Relaxed structures from a DFT study of AlCl3 adsorbed on bare hexagonal La2O3(0001)

They can include metastable forms and reference structures, such as a clean host or a free molecule. Learned potentials proposed many of the starting structures, and made any amorphous part.

A slab (AlCl3La36O54), relaxed in r2SCAN+rVV10 with the first 45 atoms held:
94
Lattice="11.7859 0 0 -5.893 10.2069 0 0 0 31" pbc="T T F"
O 1.963 1.134 5
O 5.891 1.134 5
O 9.82 1.134 5
O -0.001 4.536 5
O 3.927 4.536 5
O 7.856 4.536 5
O -1.966 7.938 5
O 1.963 7.938 5
O 5.891 7.938 5
La -0.001 2.267 5.603
La 3.928 2.267 5.603
La 7.856 2.267 5.603
La -1.965 5.67 5.603
La 1.963 5.67 5.603
La 5.892 5.67 5.603
La -3.93 9.072 5.603
La -0.001 9.072 5.603
La 3.928 9.072 5.603
O 3.926 0 7.106
O 7.855 0 7.106
O 11.784 0 7.106
O 1.962 3.402 7.106
O 5.891 3.402 7.106
O 9.819 3.402 7.106
O -0.002 6.805 7.106
O 3.926 6.805 7.106
O 7.855 6.805 7.106
La 1.96 1.131 8.585
La 5.888 1.131 8.585
La 9.817 1.131 8.585
La -0.005 4.533 8.585
La 3.924 4.533 8.585
La 7.853 4.533 8.585
La -1.969 7.936 8.585
La 1.96 7.936 8.585
La 5.888 7.936 8.585
O -0.004 2.265 9.241
O 3.924 2.265 9.241
O 7.853 2.265 9.241
O -1.968 5.668 9.241
O 1.96 5.668 9.241
O 5.889 5.668 9.241
O -3.933 9.07 9.241
O -0.004 9.07 9.241
O 3.924 9.07 9.241
O 1.975 1.123 11.018
O 5.888 1.132 11.038
O 9.803 1.123 11.017
O 3.903 4.52 11.027
O 7.876 4.521 11.026
O -0.005 4.55 11.018
O -1.969 7.935 11.038
O 1.961 7.936 11.039
O 5.888 7.961 11.027
La -0.004 2.265 11.694
La 3.92 2.265 11.684
La 7.857 2.265 11.683
La -1.966 5.664 11.683
La 1.958 5.664 11.683
La 5.889 5.668 11.68
La -3.935 9.073 11.683
La -0.004 9.07 11.676
La 3.927 9.074 11.683
O 5.891 3.458 13.128
O 3.975 6.772 13.128
O 7.802 6.772 13.127
O 7.857 0.001 13.164
O -0.004 0.103 13.195
O -1.878 3.345 13.196
O 1.867 3.348 13.194
O -0.004 6.797 13.164
O -1.973 10.206 13.163
La 5.889 1.12 14.638
La -1.958 7.941 14.638
La 1.95 7.942 14.638
La 2.029 1.09 14.677
La 9.748 1.093 14.678
La 3.946 4.546 14.653
La 7.831 4.545 14.654
La -0.004 4.613 14.677
La 5.888 7.911 14.653
O 3.955 2.274 15.17
O 7.822 2.273 15.174
O -1.991 5.689 15.171
O 1.983 5.69 15.173
O -3.925 9.038 15.172
O 3.916 9.039 15.172
O -0.004 9.07 15.243
O 5.889 5.668 15.293
O -0.003 2.265 15.538
Al -0.003 2.265 17.276
Cl 1.791 1.226 17.846
Cl 9.988 1.232 17.848
Cl 0 4.337 17.847
